Relaxed structures from a DFT study of atomic Cl adsorbed on AlN(0001), with three F for every four top Al atoms

They can include metastable forms and reference structures, such as a clean host or a free molecule. Learned potentials proposed many of the starting structures, and made any amorphous part.

A slab (Al48ClF9H9N48, net moment 1 μB), relaxed in r2SCAN+rVV10 with the first 57 atoms held:
115
Lattice="10.7517 0 0 -5.3759 9.3113 0 0 0 28" pbc="T T F"
H 1.787 0.009 5
H -0.885 1.552 5
H 1.787 3.095 5
H 7.163 3.113 5
H 4.49 4.655 5
H 1.787 6.216 5
H 7.163 6.198 5
H -0.885 7.759 5
H 1.787 9.302 5
N 7.169 0.002 6.022
N 4.48 1.552 6.022
N 9.854 1.552 6.023
N 1.793 3.105 6.023
N 7.169 3.102 6.022
N -0.896 4.656 6.022
N 4.478 4.656 6.023
N -3.583 6.209 6.022
N 1.793 6.206 6.023
N -0.898 7.759 6.023
N 4.48 7.759 6.022
N -3.583 9.309 6.023
Al 3.621 0.064 6.586
Al 0.896 1.552 6.617
Al 6.199 1.552 6.586
Al 3.621 3.04 6.586
Al -1.755 3.167 6.586
Al 0.823 4.655 6.586
Al 6.272 4.656 6.617
Al -1.755 6.144 6.586
Al 3.621 6.271 6.586
Al 0.896 7.759 6.617
Al 6.199 7.759 6.586
Al 3.621 9.248 6.586
N 3.584 0 8.481
N 8.96 0 8.481
N 0.896 1.552 8.481
N 6.272 1.552 8.481
N -1.792 3.104 8.481
N 3.584 3.104 8.481
N 0.896 4.656 8.481
N 6.272 4.656 8.481
N -1.792 6.207 8.481
N 3.584 6.207 8.481
N -4.48 7.759 8.481
N 0.896 7.759 8.481
Al 1.792 0 9.069
Al 7.168 0 9.069
Al -0.896 1.552 9.069
Al 4.48 1.552 9.069
Al 1.792 3.104 9.069
Al 7.168 3.104 9.069
Al -0.896 4.656 9.069
Al 4.48 4.656 9.069
Al -3.584 6.207 9.069
Al 1.792 6.207 9.069
Al -0.896 7.759 9.069
Al 4.48 7.759 9.069
N 1.796 3.085 10.91
N -0.894 4.644 10.933
N 4.462 4.704 10.923
N 7.182 6.179 10.94
N -3.564 9.297 10.935
N 9.846 1.549 10.95
N 4.489 1.562 10.96
N 7.141 3.099 10.963
N 1.769 6.207 10.956
N -0.887 7.77 10.976
N 4.496 7.779 10.962
N 1.799 9.3 11.013
Al 0.903 1.535 11.507
Al 3.587 3.142 11.513
Al 0.895 4.616 11.545
Al 6.228 4.659 11.547
Al 3.561 6.243 11.538
Al -4.444 7.739 11.537
Al 3.592 0.02 11.605
Al 8.98 0.005 11.638
Al 6.261 1.545 11.623
Al 8.947 3.112 11.551
Al -1.768 6.191 11.562
Al 0.891 7.743 11.648
N 0.914 1.503 13.342
N 3.584 3.241 13.333
N 8.909 3.123 13.424
N 0.9 4.501 13.388
N 6.167 4.669 13.413
N -1.75 6.16 13.436
N 3.397 6.529 13.423
N -4.35 7.681 13.401
N 3.586 0.074 13.514
N 9.03 0.035 13.583
N 6.246 1.567 13.569
N 0.876 7.723 13.574
Al -0.802 1.671 14.035
Al 1.848 2.99 13.986
Al 7.137 3.179 13.994
Al 7.22 6.101 13.957
Al 1.745 0.001 14.067
Al 4.381 1.732 14.111
Al -0.968 7.752 14.125
Al 1.811 9.295 14.135
Al -0.829 4.628 14.177
Al 1.652 6.025 14.193
Al 4.688 7.797 14.182
Al 4.478 4.577 14.38
F 2.664 1.903 15.282
F 2.835 4.942 15.28
F 5.027 6.245 15.272
F -0.244 2.742 15.371
F 5.022 3.179 15.424
F 0.203 5.725 15.39
F -4.974 9.032 15.361
F -1.632 7.83 15.685
F 1.864 9.291 15.811
Cl 7.871 4.62 15.86

A slab (Al48ClF9H9N48, net moment 1 μB), relaxed in r2SCAN+rVV10 with the first 57 atoms held:
115
Lattice="10.7517 0 0 -5.3759 9.3113 0 0 0 28" pbc="T T F"
H 1.787 0.009 5
H -0.885 1.552 5
H 1.787 3.095 5
H 7.163 3.113 5
H 4.49 4.655 5
H 1.787 6.216 5
H 7.163 6.198 5
H -0.885 7.759 5
H 1.787 9.302 5
N 7.169 0.002 6.022
N 4.48 1.552 6.022
N 9.854 1.552 6.023
N 1.793 3.105 6.023
N 7.169 3.102 6.022
N -0.896 4.656 6.022
N 4.478 4.656 6.023
N -3.583 6.209 6.022
N 1.793 6.206 6.023
N -0.898 7.759 6.023
N 4.48 7.759 6.022
N -3.583 9.309 6.023
Al 3.621 0.064 6.586
Al 0.896 1.552 6.617
Al 6.199 1.552 6.586
Al 3.621 3.04 6.586
Al -1.755 3.167 6.586
Al 0.823 4.655 6.586
Al 6.272 4.656 6.617
Al -1.755 6.144 6.586
Al 3.621 6.271 6.586
Al 0.896 7.759 6.617
Al 6.199 7.759 6.586
Al 3.621 9.248 6.586
N 3.584 0 8.481
N 8.96 0 8.481
N 0.896 1.552 8.481
N 6.272 1.552 8.481
N -1.792 3.104 8.481
N 3.584 3.104 8.481
N 0.896 4.656 8.481
N 6.272 4.656 8.481
N -1.792 6.207 8.481
N 3.584 6.207 8.481
N -4.48 7.759 8.481
N 0.896 7.759 8.481
Al 1.792 0 9.069
Al 7.168 0 9.069
Al -0.896 1.552 9.069
Al 4.48 1.552 9.069
Al 1.792 3.104 9.069
Al 7.168 3.104 9.069
Al -0.896 4.656 9.069
Al 4.48 4.656 9.069
Al -3.584 6.207 9.069
Al 1.792 6.207 9.069
Al -0.896 7.759 9.069
Al 4.48 7.759 9.069
N 1.802 3.098 10.92
N -0.897 4.614 10.935
N 4.466 4.698 10.908
N -3.563 6.208 10.916
N 1.804 0.002 10.953
N 7.188 0.014 11.006
N -0.887 1.547 10.981
N 4.49 1.533 10.958
N 7.13 3.118 10.954
N 1.762 6.21 10.963
N -0.893 7.755 10.957
N 4.48 7.764 10.974
Al 3.604 3.129 11.483
Al 6.238 4.7 11.523
Al -1.774 6.167 11.534
Al -4.457 7.744 11.541
Al 8.992 0.001 11.648
Al 0.928 1.562 11.572
Al 6.266 1.571 11.624
Al 8.918 3.093 11.573
Al 0.887 4.619 11.558
Al 3.556 6.217 11.583
Al 0.886 7.772 11.596
Al -1.788 9.298 11.597
N 3.684 3.19 13.294
N 1 1.597 13.441
N 0.895 4.555 13.437
N 6.174 4.848 13.359
N -1.713 6.079 13.378
N -4.405 7.703 13.399
N 8.828 3.066 13.451
N 3.474 6.262 13.467
N 0.86 7.793 13.494
N -1.775 9.281 13.523
N 9.06 0.01 13.628
N 6.246 1.609 13.561
Al 4.388 1.642 14.029
Al 1.682 6.16 14.016
Al 7.184 0.031 14.118
Al -0.772 1.674 14.082
Al 2.005 3.144 14.125
Al 7.026 3.324 14.139
Al -0.876 4.523 14.126
Al -0.968 7.644 14.087
Al 4.606 7.654 14.099
Al 4.435 4.737 14.242
Al -3.419 6.208 14.182
Al -3.599 9.304 14.156
F 3.043 1.826 15.311
F 5.475 3.499 15.324
F 2.834 4.444 15.32
F 7.828 4.695 15.311
F -2.549 7.449 15.32
F -0.347 2.943 15.372
F 5.082 6.423 15.39
F -4.694 9.286 15.512
F 7.12 0.005 15.796
Cl 0.159 6.15 15.892

A slab (Al48ClF9H9N48, net moment 1 μB), relaxed in r2SCAN+rVV10 with the first 57 atoms held:
115
Lattice="10.7517 0 0 -5.3759 9.3113 0 0 0 28" pbc="T T F"
H 1.787 0.009 5
H -0.885 1.552 5
H 1.787 3.095 5
H 7.163 3.113 5
H 4.49 4.655 5
H 1.787 6.216 5
H 7.163 6.198 5
H -0.885 7.759 5
H 1.787 9.302 5
N 7.169 0.002 6.022
N 4.48 1.552 6.022
N 9.854 1.552 6.023
N 1.793 3.105 6.023
N 7.169 3.102 6.022
N -0.896 4.656 6.022
N 4.478 4.656 6.023
N -3.583 6.209 6.022
N 1.793 6.206 6.023
N -0.898 7.759 6.023
N 4.48 7.759 6.022
N -3.583 9.309 6.023
Al 3.621 0.064 6.586
Al 0.896 1.552 6.617
Al 6.199 1.552 6.586
Al 3.621 3.04 6.586
Al -1.755 3.167 6.586
Al 0.823 4.655 6.586
Al 6.272 4.656 6.617
Al -1.755 6.144 6.586
Al 3.621 6.271 6.586
Al 0.896 7.759 6.617
Al 6.199 7.759 6.586
Al 3.621 9.248 6.586
N 3.584 0 8.481
N 8.96 0 8.481
N 0.896 1.552 8.481
N 6.272 1.552 8.481
N -1.792 3.104 8.481
N 3.584 3.104 8.481
N 0.896 4.656 8.481
N 6.272 4.656 8.481
N -1.792 6.207 8.481
N 3.584 6.207 8.481
N -4.48 7.759 8.481
N 0.896 7.759 8.481
Al 1.792 0 9.069
Al 7.168 0 9.069
Al -0.896 1.552 9.069
Al 4.48 1.552 9.069
Al 1.792 3.104 9.069
Al 7.168 3.104 9.069
Al -0.896 4.656 9.069
Al 4.48 4.656 9.069
Al -3.584 6.207 9.069
Al 1.792 6.207 9.069
Al -0.896 7.759 9.069
Al 4.48 7.759 9.069
N 4.486 1.552 10.886
N 1.78 3.068 10.926
N 7.151 3.138 10.916
N -0.901 4.652 10.919
N -0.861 7.745 10.941
N -0.898 1.553 10.983
N 4.467 4.667 10.958
N -3.582 6.216 10.979
N 1.792 6.212 10.979
N 4.478 7.761 11.029
N -3.587 9.305 10.961
N 1.802 9.308 10.964
Al 3.617 0.004 11.488
Al 6.262 1.577 11.481
Al 3.581 3.074 11.503
Al 8.929 3.13 11.54
Al 0.885 4.622 11.513
Al 8.95 0.018 11.646
Al 0.9 1.535 11.615
Al 6.254 4.664 11.587
Al -1.763 6.197 11.56
Al 3.57 6.195 11.644
Al -4.464 7.768 11.637
Al 0.91 7.771 11.63
N 3.709 0.023 13.301
N 6.233 1.652 13.301
N 3.569 3.013 13.326
N 0.866 4.546 13.344
N 8.85 3.176 13.391
N -1.721 6.186 13.434
N 0.91 1.507 13.542
N 6.209 4.702 13.476
N 8.935 0.071 13.594
N 3.529 6.162 13.607
N -4.418 7.782 13.591
N 0.927 7.79 13.572
Al -3.499 6.17 14.037
Al 2.023 0.035 14.135
Al -0.916 1.733 14.071
Al 1.848 3.115 14.077
Al 4.403 4.494 14.067
Al 1.637 6.093 14.088
Al -0.941 7.799 14.08
Al 4.467 7.778 14.146
Al 7.048 0.204 14.161
Al 4.456 1.565 14.215
Al 7.087 3.132 14.198
Al -0.839 4.641 14.199
F 5.487 0.337 15.318
F 2.868 1.326 15.32
F 7.693 1.733 15.339
F -0.346 3.031 15.337
F 5.181 3.135 15.289
F -2.257 8.002 15.348
F 2.54 4.196 15.362
F 0.251 5.884 15.36
F 4.479 7.786 15.826
Cl 7.882 4.888 15.929

A slab (Al48ClF9H9N48, net moment 1 μB), relaxed in r2SCAN+rVV10 with the first 57 atoms held:
115
Lattice="10.7517 0 0 -5.3759 9.3113 0 0 0 28" pbc="T T F"
H 1.787 0.009 5
H -0.885 1.552 5
H 1.787 3.095 5
H 7.163 3.113 5
H 4.49 4.655 5
H 1.787 6.216 5
H 7.163 6.198 5
H -0.885 7.759 5
H 1.787 9.302 5
N 7.169 0.002 6.022
N 4.48 1.552 6.022
N 9.854 1.552 6.023
N 1.793 3.105 6.023
N 7.169 3.102 6.022
N -0.896 4.656 6.022
N 4.478 4.656 6.023
N -3.583 6.209 6.022
N 1.793 6.206 6.023
N -0.898 7.759 6.023
N 4.48 7.759 6.022
N -3.583 9.309 6.023
Al 3.621 0.064 6.586
Al 0.896 1.552 6.617
Al 6.199 1.552 6.586
Al 3.621 3.04 6.586
Al -1.755 3.167 6.586
Al 0.823 4.655 6.586
Al 6.272 4.656 6.617
Al -1.755 6.144 6.586
Al 3.621 6.271 6.586
Al 0.896 7.759 6.617
Al 6.199 7.759 6.586
Al 3.621 9.248 6.586
N 3.584 0 8.481
N 8.96 0 8.481
N 0.896 1.552 8.481
N 6.272 1.552 8.481
N -1.792 3.104 8.481
N 3.584 3.104 8.481
N 0.896 4.656 8.481
N 6.272 4.656 8.481
N -1.792 6.207 8.481
N 3.584 6.207 8.481
N -4.48 7.759 8.481
N 0.896 7.759 8.481
Al 1.792 0 9.069
Al 7.168 0 9.069
Al -0.896 1.552 9.069
Al 4.48 1.552 9.069
Al 1.792 3.104 9.069
Al 7.168 3.104 9.069
Al -0.896 4.656 9.069
Al 4.48 4.656 9.069
Al -3.584 6.207 9.069
Al 1.792 6.207 9.069
Al -0.896 7.759 9.069
Al 4.48 7.759 9.069
N 1.772 0 10.935
N 4.517 1.546 10.908
N 1.797 3.073 10.939
N 4.465 4.672 10.922
N -3.57 6.222 10.935
N -0.866 7.758 10.923
N 7.171 0.004 10.981
N -0.898 1.57 10.992
N 7.158 3.12 10.968
N -0.901 4.647 10.97
N 1.777 6.195 10.979
N 4.465 7.752 10.972
Al 3.596 0.004 11.466
Al 3.611 3.083 11.49
Al 6.248 4.691 11.531
Al 8.964 0.006 11.604
Al 0.905 1.541 11.614
Al 6.274 1.566 11.613
Al 8.932 3.119 11.629
Al 0.898 4.606 11.565
Al -1.772 6.234 11.553
Al 3.569 6.194 11.599
Al 0.898 7.763 11.612
Al 6.267 7.754 11.565
N 3.589 0.005 13.267
N 3.689 3.015 13.308
N 6.177 4.786 13.366
N -1.736 6.275 13.422
N 8.99 0.009 13.501
N 0.939 1.501 13.524
N 6.285 1.6 13.529
N 0.899 4.505 13.452
N 3.526 6.161 13.52
N 0.909 7.745 13.519
N 6.261 7.736 13.45
N 8.881 3.162 13.579
Al -3.477 9.212 14.03
Al -0.888 1.582 14.139
Al 1.994 2.996 14.145
Al 4.415 4.519 14.131
Al -0.898 4.724 14.056
Al 1.702 6.096 14.056
Al -3.518 6.192 14.068
Al 4.478 7.711 14.094
Al 7.164 0.005 14.173
Al 4.424 1.42 14.167
Al 6.99 3.285 14.151
Al -0.951 7.878 14.192
F 4.944 -0.001 15.324
F 2.892 1.657 15.293
F 5.466 3.421 15.34
F 2.832 4.29 15.3
F -2.682 8.016 15.277
F 7.683 5.024 15.38
F 4.695 7.451 15.735
F 7.502 0.052 15.803
F -0.657 1.865 15.773
Cl 0.074 5.936 15.905

A slab (Al48F9H9N48), relaxed in r2SCAN+rVV10 with the first 57 atoms held:
114
Lattice="10.7517 0 0 -5.3759 9.3113 0 0 0 28" pbc="T T F"
H 1.787 0.009 5
H -0.885 1.552 5
H 1.787 3.095 5
H 7.163 3.113 5
H 4.49 4.655 5
H 1.787 6.216 5
H 7.163 6.198 5
H -0.885 7.759 5
H 1.787 9.302 5
N 7.169 0.002 6.022
N 4.48 1.552 6.022
N 9.854 1.552 6.023
N 1.793 3.105 6.023
N 7.169 3.102 6.022
N -0.896 4.656 6.022
N 4.478 4.656 6.023
N -3.583 6.209 6.022
N 1.793 6.206 6.023
N -0.898 7.759 6.023
N 4.48 7.759 6.022
N -3.583 9.309 6.023
Al 3.621 0.064 6.586
Al 0.896 1.552 6.617
Al 6.199 1.552 6.586
Al 3.621 3.04 6.586
Al -1.755 3.167 6.586
Al 0.823 4.655 6.586
Al 6.272 4.656 6.617
Al -1.755 6.144 6.586
Al 3.621 6.271 6.586
Al 0.896 7.759 6.617
Al 6.199 7.759 6.586
Al 3.621 9.248 6.586
N 3.584 0 8.481
N 8.96 0 8.481
N 0.896 1.552 8.481
N 6.272 1.552 8.481
N -1.792 3.104 8.481
N 3.584 3.104 8.481
N 0.896 4.656 8.481
N 6.272 4.656 8.481
N -1.792 6.207 8.481
N 3.584 6.207 8.481
N -4.48 7.759 8.481
N 0.896 7.759 8.481
Al 1.792 0 9.069
Al 7.168 0 9.069
Al -0.896 1.552 9.069
Al 4.48 1.552 9.069
Al 1.792 3.104 9.069
Al 7.168 3.104 9.069
Al -0.896 4.656 9.069
Al 4.48 4.656 9.069
Al -3.584 6.207 9.069
Al 1.792 6.207 9.069
Al -0.896 7.759 9.069
Al 4.48 7.759 9.069
N 1.806 0.024 10.936
N 4.472 1.543 10.943
N 9.842 1.558 10.947
N 1.77 3.098 10.919
N 4.484 4.686 10.923
N -3.567 6.182 10.922
N 4.487 7.78 10.941
N 7.147 3.083 10.976
N -0.896 4.658 10.959
N 1.815 6.197 10.987
N -0.888 7.768 10.989
N 1.779 9.285 10.977
Al 3.575 3.123 11.475
Al 6.254 4.663 11.542
Al -4.446 7.758 11.471
Al 3.577 0.015 11.629
Al 8.955 0.009 11.579
Al 6.235 1.51 11.583
Al 0.881 1.558 11.559
Al -1.795 3.11 11.563
Al 0.897 4.635 11.577
Al -1.789 6.21 11.593
Al 3.628 6.235 11.598
Al 0.903 7.724 11.639
N 3.55 3.181 13.276
N -4.375 7.739 13.284
N 0.848 1.57 13.428
N 6.237 4.645 13.419
N 8.962 0.021 13.467
N 6.203 1.496 13.508
N 8.901 3.125 13.46
N 0.899 4.588 13.465
N -1.803 6.207 13.478
N 3.73 6.302 13.521
N 3.552 0.053 13.553
N 0.934 7.65 13.562
Al 7.092 3.082 13.824
Al 1.689 0.007 14.041
Al 1.863 3.038 14.031
Al 7.141 6.197 14.006
Al 4.671 7.896 13.993
Al 9.831 1.585 14.114
Al 4.348 1.726 14.148
Al 4.443 4.582 14.133
Al -0.898 4.663 14.093
Al 1.922 6.053 14.052
Al -0.91 7.759 14.139
Al 1.797 9.259 14.116
F 2.691 1.959 15.305
F 5.035 3.183 15.298
F 2.753 4.885 15.301
F -5.076 8.892 15.279
F 6.613 6.215 15.604
F -0.945 1.879 15.746
F -0.765 4.777 15.742
F -1.021 7.892 15.791
F 1.874 9.27 15.776
